Relaxed structures from a DFT study of interstitial H at the Si core of the basal 90° Shockley partial in SiC (P63mc)

They can include metastable forms and reference structures, such as a clean host or a free molecule. Learned potentials proposed many of the starting structures, and made any amorphous part.

The defect in the dipole's cell (C448HSi448, charge +1), relaxed in r2SCAN:
897
Lattice="19.5527 -20.1928 -1.5565 17.7566 20.1928 1.5522 0 0 12.3107" pbc="T T T"
Si 8.973 -2.387 -0.185
C 8.89 -5.505 -0.063
C 17.582 -17.964 -0.013
Si 19.374 -17.341 -0.008
C 19.456 -15.447 -0.01
Si 15.941 -14.795 -0.011
Si 21.245 -14.822 -0.011
C 15.97 -12.905 -0.011
C 21.284 -12.918 -0.013
Si 14.205 -12.276 -0.011
Si 19.513 -12.288 -0.012
Si 24.854 -12.31 -0.02
C 14.204 -10.403 -0.013
C 19.521 -10.394 -0.012
C 24.868 -10.396 -0.015
Si 12.428 -9.792 -0.014
Si 17.741 -9.766 -0.011
Si 23.087 -9.754 -0.013
Si 28.438 -9.768 -0.016
C 12.41 -7.918 -0.019
C 17.719 -7.872 -0.011
C 23.082 -7.835 -0.011
C 28.451 -7.839 -0.009
Si 8.883 -7.354 -0.035
Si 14.169 -7.284 -0.013
Si 19.486 -7.242 -0.011
Si 24.868 -7.197 -0.01
Si 30.245 -7.214 -0.017
C 14.127 -5.407 -0.01
C 19.431 -5.349 -0.01
C 24.851 -5.258 -0.006
C 30.276 -5.293 -0.021
Si 10.643 -4.888 -0.02
Si 5.411 -4.812 -0.021
Si 15.869 -4.749 -0.008
Si 21.191 -4.71 -0.012
Si 26.684 -4.679 0.033
Si 32.099 -4.693 -0.011
C 10.651 -3.057 -0.01
C 5.493 -2.926 -0.019
C 15.767 -2.857 -0.001
C 21.062 -2.805 -0.016
C 32.187 -2.787 -0.017
Si 13.981 -2.254 0.002
Si 3.794 -2.238 0.011
Si 19.234 -2.191 -0.008
Si 30.412 -2.111 -0.027
Si 24.161 -1.998 -0.028
C 13.778 -0.366 0.026
C 19.039 -0.306 -0.005
C 36.017 -0.303 -0.005
C 26.885 -2.777 0.107
C 4.057 -0.345 0.071
Si 5.934 0.244 0.122
Si 11.985 0.229 0.07
H 25.908 -2.293 0.343
Si 27.169 0.525 0.374
Si 9.403 0.204 1.201
C 8.072 -3.029 1.362
Si 25.068 0.543 1.414
C 8.966 2.095 1.413
C 20.234 -17.979 1.534
C 22.121 -15.464 1.529
C 16.808 -15.432 1.528
Si 23.921 -14.85 1.521
Si 18.586 -14.807 1.527
C 13.325 -12.884 1.528
C 18.624 -12.911 1.527
C 23.954 -12.937 1.521
Si 16.857 -12.282 1.527
Si 22.18 -12.294 1.525
C 11.548 -10.413 1.526
C 16.86 -10.398 1.526
C 22.193 -10.39 1.526
C 27.542 -10.409 1.523
Si 9.772 -9.809 1.524
Si 15.083 -9.778 1.527
Si 20.408 -9.762 1.527
Si 25.763 -9.757 1.524
C 9.764 -7.945 1.511
C 15.062 -7.894 1.525
C 20.392 -7.859 1.528
C 25.769 -7.829 1.529
Si 11.528 -7.326 1.525
Si 16.821 -7.258 1.528
Si 22.166 -7.227 1.528
Si 27.566 -7.208 1.542
C 6.258 -5.457 1.515
C 11.508 -5.465 1.528
C 16.768 -5.371 1.53
C 22.117 -5.326 1.527
Si 8.03 -4.878 1.457
Si 13.238 -4.788 1.528
Si 18.519 -4.726 1.531
Si 23.89 -4.684 1.526
Si 29.418 -4.672 1.542
C 2.894 -2.871 1.542
C 13.164 -2.897 1.54
C 18.4 -2.831 1.534
C 23.728 -2.776 1.545
Si 6.374 -2.358 1.526
Si 11.392 -2.311 1.525
Si 16.595 -2.215 1.541
Si 33.137 -2.174 1.53
C 21.665 -0.279 1.531
C 33.369 -0.281 1.503
Si 19.863 0.341 1.543
Si 35.17 0.337 1.526
Si 29.943 0.398 1.528
C 14.376 2.179 1.549
C 19.712 2.228 1.542
Si 5.183 2.797 1.544
Si 10.749 2.757 1.514
Si 16.145 2.825 1.545
Si 21.452 2.881 1.545
Si 31.864 2.895 1.545
C 5.249 4.699 1.535
C 10.686 4.66 1.53
C 16.064 4.714 1.542
C 21.39 4.757 1.546
C 31.922 4.779 1.544
Si 7.056 5.308 1.508
Si 12.467 5.315 1.539
Si 17.832 5.359 1.543
Si 28.426 5.456 1.549
C 7.078 7.231 1.526
C 12.444 7.226 1.54
C 17.797 7.253 1.543
C 23.117 7.283 1.547
C 28.425 7.319 1.543
Si 10.656 7.851 1.537
Si 16.012 7.871 1.543
Si 21.34 7.89 1.544
Si 26.65 7.915 1.548
C 10.662 9.769 1.542
C 16.009 9.765 1.544
C 21.329 9.766 1.542
C 26.643 9.774 1.538
Si 14.232 10.401 1.544
Si 19.559 10.397 1.543
Si 24.867 10.383 1.54
C 24.866 12.249 1.535
C 14.256 12.308 1.547
C 19.574 12.287 1.545
Si 16.046 12.929 1.547
Si 21.35 12.899 1.542
C 16.103 14.823 1.55
C 21.392 14.78 1.543
Si 17.899 15.45 1.55
C 27.586 -5.297 1.56
C 29.538 -2.774 1.559
Si 21.857 -2.159 1.551
C 11.152 -0.422 1.591
C 1.349 -0.316 1.552
C 16.382 -0.329 1.558
Si 3.155 0.303 1.568
Si 14.559 0.286 1.582
C 3.355 2.196 1.551
C 30.087 2.287 1.56
C 24.905 2.386 1.551
Si 26.663 2.991 1.604
C 26.663 4.843 1.574
Si 23.143 5.408 1.552
C 18.013 17.346 1.556
Si 16.267 17.995 1.553
Si 27.797 -2.104 1.658
C 28.17 -0.242 1.741
C 6.746 -0.522 1.758
C 8.277 -0.527 2.471
Si 8.807 -2.358 2.905
Si 8.882 -7.341 3.045
C 8.878 -5.481 3.02
Si 10.616 -4.833 3.049
Si 24.691 -2.105 3.041
C 24.399 -0.234 2.997
C 30.83 -0.249 3.02
Si 7.94 2.719 2.971
C 7.954 4.642 3.026
C 17.578 -17.963 3.067
Si 19.37 -17.34 3.07
C 19.454 -15.446 3.067
Si 15.951 -14.782 3.068
Si 21.243 -14.821 3.066
C 15.977 -12.897 3.067
C 21.283 -12.918 3.064
Si 14.208 -12.278 3.068
Si 19.511 -12.287 3.066
Si 24.856 -12.312 3.058
C 14.206 -10.406 3.066
C 19.521 -10.394 3.066
C 24.868 -10.397 3.063
Si 12.431 -9.796 3.064
Si 17.741 -9.767 3.066
Si 23.086 -9.756 3.065
Si 28.438 -9.768 3.067
C 12.417 -7.928 3.059
C 17.719 -7.874 3.067
C 23.079 -7.84 3.066
C 28.452 -7.841 3.08
Si 14.171 -7.285 3.063
Si 19.486 -7.243 3.067
Si 24.862 -7.2 3.065
Si 30.246 -7.215 3.08
C 14.13 -5.408 3.063
C 19.431 -5.351 3.068
C 24.835 -5.278 3.061
C 30.28 -5.298 3.093
Si 5.412 -4.818 3.065
Si 15.868 -4.747 3.07
Si 21.192 -4.712 3.071
Si 32.106 -4.701 3.08
Si 26.635 -4.628 3.071
C 5.499 -2.94 3.072
C 10.573 -2.938 3.055
C 15.763 -2.853 3.077
C 21.056 -2.817 3.082
C 32.215 -2.806 3.089
C 26.59 -2.689 3.056
Si 3.789 -2.247 3.081
Si 13.971 -2.248 3.084
Si 19.237 -2.195 3.078
Si 30.461 -2.115 3.088
C 13.693 -0.366 3.139
C 3.975 -0.349 3.11
C 19.031 -0.312 3.074
C 36.007 -0.301 3.077
Si 5.767 0.241 3.146
Si 0.51 0.322 3.094
Si 17.231 0.315 3.086
Si 22.537 0.37 3.051
Si 32.575 0.363 3.055
C 6.069 2.132 3.067
C 11.658 2.12 3.085
C 17.062 2.207 3.082
C 22.347 2.252 3.079
C 32.714 2.256 3.078
C 27.526 2.372 3.149
Si 2.49 2.832 3.093
Si 13.447 2.783 3.089
Si 18.813 2.85 3.08
Si 24.065 2.934 3.102
Si 34.49 2.872 3.078
Si 29.279 2.998 3.095
C 13.374 4.681 3.08
C 18.736 4.734 3.081
C 24.027 4.801 3.101
C 29.299 4.848 3.084
Si 9.758 5.278 3.064
Si 15.153 5.337 3.082
Si 20.494 5.38 3.084
Si 25.781 5.445 3.108
Si 31.071 5.435 3.083
C 9.759 7.208 3.075
C 15.122 7.239 3.082
C 20.461 7.265 3.083
C 25.769 7.309 3.091
Si 7.979 7.861 3.069
Si 13.333 7.859 3.082
Si 18.681 7.881 3.082
Si 23.993 7.905 3.086
Si 29.31 7.917 3.083
C 13.335 9.766 3.083
C 18.673 9.766 3.082
C 23.984 9.769 3.08
Si 11.557 10.415 3.082
Si 16.9 10.4 3.083
Si 22.212 10.391 3.081
C 11.575 12.34 3.086
C 16.922 12.297 3.085
C 22.218 12.27 3.08
Si 13.374 12.948 3.085
Si 18.703 12.918 3.084
Si 23.991 12.868 3.074
C 13.422 14.849 3.087
C 18.758 14.808 3.087
Si 20.544 15.428 3.085
Si 15.233 15.466 3.089
C 15.342 17.365 3.09
Si 18.918 17.98 3.095
Si 11.814 0.22 3.187
Si 27.884 0.564 3.451
Si 8.338 0.213 4.293
C 8.058 -3.008 4.495
Si 29.979 0.539 4.478
C 8.794 2.082 4.502
C 20.233 -17.977 4.608
Si 22.04 -17.358 4.611
C 22.12 -15.462 4.603
C 16.805 -15.434 4.607
Si 18.585 -14.809 4.607
Si 23.92 -14.848 4.596
C 13.322 -12.891 4.607
C 18.623 -12.912 4.606
C 23.954 -12.936 4.597
Si 16.857 -12.281 4.607
Si 22.179 -12.294 4.602
C 11.549 -10.413 4.603
C 16.859 -10.397 4.606
C 22.192 -10.391 4.603
C 27.54 -10.411 4.6
Si 9.773 -9.81 4.599
Si 15.083 -9.776 4.605
Si 20.409 -9.761 4.605
Si 25.763 -9.754 4.602
C 9.765 -7.947 4.584
C 15.061 -7.892 4.604
C 20.394 -7.857 4.605
C 25.764 -7.826 4.605
Si 11.527 -7.324 4.589
Si 16.821 -7.257 4.606
Si 22.17 -7.223 4.606
Si 27.551 -7.183 4.613
C 6.259 -5.463 4.597
C 11.506 -5.46 4.581
C 16.768 -5.371 4.608
C 22.126 -5.321 4.605
C 27.541 -5.245 4.624
Si 8.021 -4.869 4.556
Si 13.244 -4.799 4.602
Si 18.519 -4.727 4.609
Si 23.905 -4.668 4.603
Si 29.351 -4.61 4.611
C 2.896 -2.865 4.621
C 13.177 -2.919 4.612
C 18.399 -2.834 4.614
C 23.812 -2.763 4.586
C 29.349 -2.633 4.605
Si 11.41 -2.365 4.625
Si 6.378 -2.299 4.608
Si 16.598 -2.216 4.617
Si 21.944 -2.167 4.602
Si 33.149 -2.175 4.616
C 1.364 -0.316 4.642
C 16.396 -0.331 4.624
C 21.684 -0.29 4.577
C 33.369 -0.282 4.61
Si 14.585 0.288 4.64
Si 19.879 0.333 4.601
Si 35.168 0.338 4.619
Si 25.116 0.391 4.599
C 3.369 2.19 4.635
C 14.392 2.181 4.622
C 19.714 2.223 4.615
C 24.955 2.284 4.631
C 30.142 2.389 4.623
Si 10.679 2.685 4.598
Si 5.203 2.783 4.628
Si 16.153 2.827 4.621
Si 21.454 2.871 4.618
Si 31.895 2.937 4.619
C 10.653 4.62 4.61
C 5.256 4.689 4.615
C 16.068 4.715 4.619
C 21.389 4.753 4.621
C 26.661 4.83 4.65
C 31.941 4.808 4.62
Si 7.063 5.294 4.588
Si 12.45 5.295 4.616
Si 17.835 5.36 4.62
Si 23.137 5.419 4.628
Si 28.426 5.446 4.632
C 7.08 7.223 4.604
C 12.436 7.215 4.618
C 17.798 7.253 4.621
C 23.113 7.29 4.624
C 28.425 7.313 4.624
Si 10.654 7.852 4.614
Si 16.013 7.871 4.62
Si 21.338 7.893 4.622
Si 26.651 7.913 4.627
C 10.662 9.769 4.619
C 16.009 9.765 4.621
C 21.328 9.768 4.62
C 26.643 9.772 4.616
Si 14.233 10.403 4.621
Si 19.558 10.398 4.621
Si 24.869 10.384 4.617
C 14.256 12.31 4.624
C 19.574 12.287 4.622
C 24.867 12.254 4.612
Si 16.046 12.93 4.624
Si 21.349 12.898 4.62
C 16.103 14.824 4.627
C 21.392 14.779 4.622
Si 17.899 15.451 4.627
C 18.012 17.349 4.633
Si 16.264 17.995 4.632
Si 27.387 -2.066 4.672
C 6.594 -0.402 4.688
Si 3.183 0.299 4.667
Si 26.668 2.972 4.676
C 11.02 -0.535 4.835
C 26.89 -0.237 4.796
C 9.48 -0.555 5.513
Si 8.972 -2.387 5.97
C 17.582 -17.964 6.143
Si 19.373 -17.341 6.147
C 19.456 -15.448 6.145
Si 15.94 -14.795 6.145
Si 21.245 -14.823 6.144
C 15.97 -12.905 6.144
C 21.284 -12.919 6.142
Si 14.205 -12.276 6.144
Si 19.513 -12.287 6.143
Si 24.854 -12.31 6.135
C 14.204 -10.403 6.143
C 19.521 -10.394 6.143
C 24.867 -10.395 6.14
Si 12.428 -9.792 6.141
Si 17.742 -9.766 6.144
Si 23.085 -9.755 6.142
Si 28.436 -9.764 6.14
C 12.41 -7.918 6.136
C 17.72 -7.872 6.144
C 23.077 -7.841 6.144
C 28.446 -7.833 6.147
Si 8.883 -7.354 6.12
Si 14.168 -7.284 6.143
Si 19.488 -7.241 6.145
Si 24.86 -7.199 6.145
Si 30.242 -7.21 6.139
C 8.889 -5.505 6.092
C 14.127 -5.407 6.145
C 19.435 -5.349 6.145
C 24.831 -5.283 6.149
C 30.269 -5.291 6.136
Si 10.643 -4.888 6.135
Si 5.411 -4.812 6.134
Si 15.868 -4.749 6.147
Si 21.198 -4.706 6.143
Si 32.092 -4.692 6.145
C 10.651 -3.057 6.145
C 5.493 -2.926 6.136
C 21.082 -2.809 6.139
C 32.173 -2.785 6.141
Si 19.255 -2.195 6.147
Si 30.386 -2.11 6.129
C 24.227 -0.261 6.099
C 30.647 -0.218 6.083
Si 22.483 0.356 6.126
Si 32.505 0.371 6.127
C 11.685 2.121 6.141
Si 7.951 2.723 6.09
C 7.957 4.646 6.125
Si 9.758 5.282 6.144
Si 7.978 7.861 6.147
Si 26.624 -4.622 6.185
C 15.764 -2.858 6.154
C 26.566 -2.686 6.244
Si 13.979 -2.254 6.157
Si 3.794 -2.238 6.166
Si 24.644 -2.113 6.16
C 13.777 -0.367 6.181
C 4.058 -0.345 6.227
C 19.047 -0.311 6.15
C 36.018 -0.303 6.152
Si 11.984 0.229 6.225
Si 0.505 0.324 6.168
Si 17.23 0.314 6.164
C 6.099 2.141 6.183
C 17.062 2.205 6.161
C 22.341 2.248 6.15
C 27.513 2.349 6.228
C 32.7 2.256 6.157
Si 13.459 2.795 6.152
Si 18.817 2.845 6.158
Si 24.061 2.937 6.154
Si 29.269 2.946 6.177
Si 34.485 2.868 6.159
C 13.379 4.688 6.155
C 18.737 4.731 6.159
C 24.025 4.802 6.159
C 29.292 4.817 6.17
Si 15.156 5.34 6.156
Si 20.496 5.376 6.16
Si 25.781 5.442 6.182
Si 31.064 5.424 6.161
C 9.759 7.21 6.152
C 15.123 7.24 6.158
C 20.462 7.263 6.161
C 25.769 7.307 6.168
Si 13.334 7.858 6.156
Si 18.682 7.88 6.16
Si 23.993 7.904 6.163
Si 29.31 7.918 6.16
C 13.337 9.763 6.159
C 18.673 9.766 6.16
C 23.984 9.769 6.157
Si 11.56 10.41 6.16
Si 16.9 10.399 6.161
Si 22.212 10.391 6.159
C 11.582 12.327 6.166
C 16.922 12.297 6.163
C 22.219 12.269 6.158
Si 13.377 12.945 6.166
Si 18.704 12.919 6.162
Si 23.992 12.865 6.153
C 13.429 14.844 6.172
C 18.759 14.809 6.165
Si 20.544 15.43 6.163
Si 15.237 15.465 6.169
C 15.35 17.363 6.174
Si 18.92 17.981 6.176
Si 5.934 0.244 6.278
Si 27.17 0.534 6.528
Si 9.402 0.204 7.356
C 8.072 -3.029 7.518
Si 8.03 -4.878 7.612
Si 25.075 0.537 7.553
C 8.965 2.095 7.568
C 20.234 -17.979 7.689
C 22.121 -15.464 7.684
C 16.807 -15.432 7.683
Si 23.921 -14.85 7.677
Si 18.586 -14.808 7.683
C 13.325 -12.885 7.684
C 18.624 -12.911 7.682
C 23.954 -12.937 7.676
Si 16.856 -12.282 7.682
Si 22.179 -12.295 7.68
C 11.548 -10.413 7.682
C 16.86 -10.398 7.682
C 22.192 -10.392 7.682
C 27.541 -10.409 7.677
Si 9.772 -9.809 7.679
Si 15.083 -9.778 7.682
Si 20.408 -9.762 7.683
Si 25.762 -9.755 7.68
C 9.764 -7.945 7.666
C 15.062 -7.894 7.68
C 20.392 -7.86 7.684
C 25.765 -7.828 7.684
Si 11.528 -7.326 7.681
Si 16.821 -7.258 7.683
Si 22.167 -7.226 7.683
Si 27.555 -7.192 7.689
C 6.258 -5.457 7.671
C 11.507 -5.466 7.684
C 16.769 -5.372 7.685
C 22.119 -5.327 7.684
C 27.562 -5.27 7.702
Si 13.238 -4.788 7.684
Si 18.52 -4.727 7.683
Si 23.892 -4.675 7.684
Si 29.395 -4.66 7.688
C 2.894 -2.871 7.697
C 13.163 -2.897 7.695
C 18.399 -2.833 7.681
C 23.775 -2.779 7.686
C 29.463 -2.762 7.69
Si 6.374 -2.358 7.681
Si 11.391 -2.311 7.68
Si 16.596 -2.216 7.692
Si 21.931 -2.17 7.678
Si 33.132 -2.174 7.682
C 11.151 -0.422 7.746
C 1.349 -0.316 7.707
C 16.382 -0.331 7.71
C 21.684 -0.29 7.682
C 33.366 -0.281 7.658
Si 3.156 0.303 7.723
Si 14.56 0.286 7.736
Si 19.881 0.333 7.691
Si 35.169 0.337 7.681
Si 29.93 0.394 7.682
C 3.355 2.196 7.706
C 14.376 2.178 7.704
C 19.719 2.223 7.696
C 30.082 2.286 7.715
C 24.907 2.385 7.707
Si 5.183 2.797 7.699
Si 10.749 2.757 7.67
Si 16.145 2.824 7.699
Si 21.461 2.87 7.692
Si 31.86 2.893 7.701
C 5.249 4.699 7.691
C 10.686 4.66 7.686
C 16.064 4.714 7.697
C 21.393 4.751 7.7
C 26.664 4.842 7.73
C 31.921 4.778 7.699
Si 7.056 5.307 7.663
Si 12.467 5.316 7.694
Si 17.833 5.359 7.696
Si 23.144 5.405 7.706
Si 28.426 5.456 7.704
C 7.077 7.23 7.682
C 12.443 7.226 7.696
C 17.797 7.252 7.698
C 23.118 7.282 7.703
C 28.425 7.319 7.699
Si 10.655 7.852 7.693
Si 16.012 7.871 7.698
Si 21.341 7.89 7.699
Si 26.651 7.914 7.704
C 10.66 9.771 7.697
C 16.009 9.764 7.699
C 21.33 9.766 7.698
C 26.643 9.774 7.694
Si 14.233 10.4 7.699
Si 19.559 10.397 7.699
Si 24.868 10.383 7.695
C 24.866 12.249 7.69
C 14.258 12.306 7.703
C 19.575 12.287 7.7
Si 16.047 12.928 7.703
Si 21.35 12.899 7.697
C 16.104 14.823 7.706
C 21.393 14.78 7.698
Si 17.9 15.45 7.706
C 18.014 17.346 7.712
Si 16.269 17.995 7.71
Si 27.671 -2.096 7.758
Si 26.661 2.989 7.759
C 6.746 -0.522 7.913
C 28.155 -0.243 7.897
C 8.277 -0.527 8.627
Si 8.807 -2.358 9.061
Si 7.94 2.719 9.127
C 17.578 -17.964 9.222
Si 19.37 -17.34 9.225
C 19.454 -15.447 9.223
Si 15.95 -14.783 9.223
Si 21.242 -14.821 9.221
C 15.976 -12.898 9.222
C 21.283 -12.918 9.22
Si 14.208 -12.279 9.224
Si 19.511 -12.287 9.221
Si 24.856 -12.312 9.213
C 14.206 -10.406 9.222
C 19.52 -10.394 9.222
C 24.868 -10.397 9.219
Si 12.431 -9.797 9.22
Si 17.74 -9.768 9.222
Si 23.086 -9.756 9.22
Si 28.437 -9.766 9.217
C 12.417 -7.928 9.214
C 17.718 -7.874 9.222
C 23.078 -7.841 9.222
C 28.45 -7.838 9.225
Si 8.882 -7.341 9.2
Si 14.171 -7.285 9.218
Si 19.486 -7.244 9.222
Si 24.861 -7.201 9.223
Si 30.244 -7.212 9.229
C 8.878 -5.481 9.175
C 14.13 -5.408 9.218
C 19.43 -5.352 9.224
C 24.833 -5.281 9.225
C 30.276 -5.294 9.236
Si 5.412 -4.818 9.22
Si 10.616 -4.833 9.204
Si 15.868 -4.747 9.224
Si 21.191 -4.713 9.219
Si 32.103 -4.7 9.228
Si 26.631 -4.629 9.232
C 5.499 -2.94 9.228
C 10.573 -2.938 9.211
C 15.763 -2.853 9.23
C 21.051 -2.817 9.203
C 32.2 -2.805 9.232
C 26.578 -2.694 9.242
Si 3.789 -2.247 9.236
Si 13.971 -2.248 9.239
Si 19.234 -2.195 9.218
Si 24.687 -2.108 9.182
Si 30.439 -2.114 9.218
C 19.03 -0.312 9.221
C 36.007 -0.301 9.231
C 24.4 -0.236 9.152
C 30.824 -0.25 9.172
Si 0.51 0.322 9.249
Si 17.23 0.315 9.236
Si 22.539 0.369 9.197
Si 32.571 0.362 9.208
C 6.069 2.132 9.222
C 11.658 2.12 9.241
C 17.062 2.207 9.235
C 22.348 2.251 9.237
C 32.712 2.254 9.233
Si 2.49 2.832 9.248
Si 13.447 2.783 9.244
Si 18.813 2.85 9.23
Si 34.488 2.871 9.233
C 7.954 4.642 9.181
C 13.374 4.681 9.235
C 18.736 4.734 9.234
C 29.298 4.846 9.24
Si 9.757 5.278 9.22
Si 15.153 5.337 9.236
Si 20.494 5.38 9.235
Si 31.07 5.434 9.238
C 9.758 7.208 9.23
C 15.122 7.239 9.237
C 20.461 7.265 9.237
C 25.769 7.308 9.247
Si 7.978 7.861 9.224
Si 13.333 7.86 9.237
Si 18.681 7.881 9.236
Si 23.993 7.904 9.241
Si 29.31 7.917 9.238
C 13.334 9.766 9.238
C 18.673 9.766 9.237
C 23.984 9.769 9.235
Si 11.557 10.416 9.236
Si 16.901 10.399 9.238
Si 22.212 10.391 9.236
C 11.575 12.34 9.24
C 16.923 12.297 9.24
C 22.218 12.27 9.236
Si 13.374 12.948 9.239
Si 18.704 12.918 9.24
Si 23.991 12.868 9.229
C 13.421 14.849 9.24
C 18.759 14.807 9.243
Si 20.544 15.428 9.24
Si 15.232 15.466 9.243
C 15.339 17.365 9.244
C 13.693 -0.366 9.293
C 3.975 -0.349 9.266
Si 5.767 0.241 9.301
Si 11.814 0.22 9.341
C 27.523 2.368 9.308
Si 24.066 2.932 9.255
Si 29.277 2.995 9.25
C 24.028 4.799 9.257
Si 25.782 5.443 9.263
Si 18.919 17.98 9.251
Si 27.874 0.557 9.607
Si 8.338 0.213 10.448
Si 29.976 0.534 10.633
C 9.765 -7.947 10.739
Si 11.527 -7.324 10.744
C 11.506 -5.46 10.737
Si 8.021 -4.869 10.711
C 8.058 -3.008 10.651
C 23.751 -2.768 10.711
C 29.376 -2.634 10.75
Si 21.86 -2.157 10.726
C 21.664 -0.28 10.728
Si 19.86 0.341 10.749
Si 25.116 0.39 10.739
C 8.794 2.082 10.658
Si 7.063 5.294 10.743
C 20.233 -17.977 10.763
Si 22.04 -17.358 10.766
C 22.12 -15.462 10.759
C 16.805 -15.434 10.762
Si 18.585 -14.809 10.762
Si 23.92 -14.849 10.752
C 13.321 -12.892 10.763
C 18.623 -12.912 10.761
C 23.954 -12.936 10.752
Si 16.857 -12.282 10.762
Si 22.179 -12.294 10.758
C 11.549 -10.413 10.758
C 16.859 -10.397 10.762
C 22.192 -10.39 10.76
C 27.541 -10.41 10.754
Si 9.773 -9.81 10.754
Si 15.083 -9.776 10.76
Si 20.409 -9.761 10.76
Si 25.763 -9.756 10.758
C 15.061 -7.892 10.759
C 20.393 -7.858 10.762
C 25.767 -7.827 10.761
Si 16.82 -7.257 10.761
Si 22.168 -7.225 10.761
Si 27.559 -7.196 10.762
C 6.259 -5.463 10.752
C 16.767 -5.371 10.763
C 22.123 -5.322 10.763
C 27.558 -5.265 10.771
Si 13.245 -4.799 10.758
Si 18.518 -4.727 10.762
Si 23.9 -4.68 10.76
Si 29.364 -4.617 10.76
C 2.896 -2.865 10.777
C 13.178 -2.919 10.767
C 18.399 -2.832 10.763
Si 11.411 -2.365 10.78
Si 6.378 -2.299 10.764
Si 16.596 -2.215 10.769
Si 33.146 -2.175 10.763
Si 27.463 -2.066 10.795
C 6.594 -0.402 10.843
C 1.364 -0.316 10.797
C 16.395 -0.329 10.776
C 33.368 -0.282 10.762
Si 3.183 0.299 10.823
Si 14.585 0.288 10.794
Si 35.167 0.338 10.773
C 3.369 2.19 10.79
C 14.392 2.181 10.777
C 19.708 2.228 10.769
C 24.954 2.28 10.79
C 30.141 2.384 10.779
Si 10.679 2.685 10.753
Si 5.203 2.783 10.783
Si 16.152 2.828 10.774
Si 21.446 2.881 10.765
Si 31.894 2.935 10.774
Si 26.668 2.971 10.834
C 10.653 4.62 10.765
C 5.256 4.689 10.77
C 16.068 4.716 10.774
C 21.387 4.758 10.774
C 26.661 4.828 10.807
C 31.94 4.806 10.775
Si 12.45 5.296 10.771
Si 17.835 5.361 10.774
Si 23.136 5.42 10.781
Si 28.425 5.445 10.788
C 7.08 7.223 10.759
C 12.436 7.215 10.773
C 17.798 7.253 10.775
C 23.113 7.291 10.78
C 28.425 7.312 10.779
Si 10.653 7.852 10.769
Si 16.013 7.871 10.775
Si 21.338 7.893 10.777
Si 26.651 7.913 10.782
C 10.661 9.77 10.774
C 16.009 9.765 10.776
C 21.328 9.768 10.775
C 26.643 9.772 10.771
Si 14.233 10.403 10.776
Si 19.558 10.398 10.776
Si 24.869 10.384 10.772
C 14.256 12.31 10.778
C 19.574 12.287 10.778
C 24.868 12.254 10.767
Si 16.046 12.93 10.779
Si 21.349 12.898 10.776
C 16.103 14.824 10.781
C 21.392 14.779 10.777
Si 17.899 15.451 10.782
C 18.012 17.349 10.788
Si 16.264 17.995 10.785
C 11.021 -0.535 10.99
C 26.88 -0.258 10.966
C 9.48 -0.555 11.668
C 30.653 -0.219 12.239
Si 7.952 2.723 12.245
C 24.173 -0.204 12.252
Si 0.505 0.324 12.323
Si 17.223 0.316 12.32
Si 22.419 0.403 12.282
Si 32.509 0.372 12.282
C 6.099 2.141 12.339
C 11.685 2.121 12.296
C 17.059 2.207 12.317
C 22.325 2.272 12.306
C 32.702 2.256 12.312
Si 13.459 2.795 12.307
Si 18.812 2.849 12.313
Si 24.059 2.94 12.309
Si 29.27 2.942 12.333
Si 34.486 2.868 12.314
C 7.957 4.646 12.28
C 13.379 4.688 12.31
C 18.736 4.733 12.314
C 24.024 4.803 12.314
C 29.291 4.814 12.325
Si 9.758 5.282 12.299
Si 15.156 5.34 12.311
Si 20.494 5.379 12.315
Si 25.781 5.443 12.337
Si 31.063 5.423 12.316
C 9.759 7.21 12.307
C 15.123 7.241 12.313
C 20.461 7.265 12.316
C 25.768 7.307 12.323
Si 7.979 7.861 12.301
Si 13.334 7.858 12.311
Si 18.681 7.881 12.315
Si 23.993 7.904 12.318
Si 29.31 7.918 12.315
C 13.336 9.764 12.313
C 18.673 9.766 12.315
C 23.984 9.769 12.312
Si 11.559 10.41 12.314
Si 16.9 10.4 12.316
Si 22.212 10.391 12.314
C 11.581 12.329 12.318
C 16.922 12.298 12.318
C 22.218 12.269 12.313
Si 13.377 12.946 12.319
Si 18.703 12.919 12.317
Si 23.992 12.865 12.308
C 13.428 14.846 12.322
C 18.758 14.809 12.32
Si 20.544 15.43 12.319
Si 15.236 15.465 12.321
C 15.347 17.363 12.324
Si 18.92 17.981 12.33
C 27.512 2.341 12.386
